Relaxed surfaces of TeInSn (R-3m)

Miller indices refer to the conventional cell with roughly a = 4.4 Å, c = 37.2 Å. A slab's termination, or an adsorbate's site, needn't be the most stable one. Unless it was free, the lattice is the bulk crystal's, which may come from another functional.

A (0001) slab (2 In, 2 Sn and 2 Te atoms), relaxed in r2SCAN+rVV10:
6
Lattice="4.4505 0 0 -2.2253 3.8543 0 0 0 23.5445" pbc="T T F"
Te 0 0 7.178
In 2.225 1.285 8.473
Sn 2.225 1.285 11.26
Sn 0 2.57 12.285
In 0 2.57 15.072
Te 0 0 16.367
